Relaxed surfaces of AgGaO2 (Pna21)

Miller indices refer to the conventional cell with roughly a = 5.6 Å, b = 7.1 Å, c = 5.5 Å. A slab's termination, or an adsorbate's site, needn't be the most stable one. Unless it was free, the lattice is the bulk crystal's, which may come from another functional.

A (100) slab (8 Ag, 8 Ga and 16 O atoms), relaxed in r2SCAN:
32
Lattice="5.4966 0 0 0 7.1604 0 0 0 24.03" pbc="T T F"
O 5.093 2.403 7.124
Ag 2.926 2.801 7.607
Ag 5.36 4.413 7.73
O 4.67 6.544 7.695
O 1.894 0.714 7.954
Ga 0.059 0.981 8.093
Ga 2.932 6.439 8.084
O 2.253 4.861 8.602
O 5.101 1.147 9.916
Ga 2.737 4.386 10.349
O 4.552 4.132 10.44
Ag 2.782 0.828 10.486
O 1.823 2.887 10.846
Ag 5.433 6.206 10.774
Ga 5.491 2.637 10.921
O 2.291 5.889 11.336
O 5.039 2.309 12.694
Ga 2.743 6.217 13.109
O 4.571 6.467 13.184
Ag 2.685 2.626 13.256
Ag 0.034 4.408 13.544
O 1.804 0.552 13.59
Ga 5.486 0.806 13.681
O 2.353 4.727 14.114
O 5.001 1.281 15.428
Ga 0.183 2.859 15.946
Ga 2.807 4.561 15.937
O 4.642 4.294 16.076
Ag 2.612 0.833 16.3
O 1.922 2.964 16.335
Ag 0.178 6.381 16.423
O 2.345 5.983 16.906
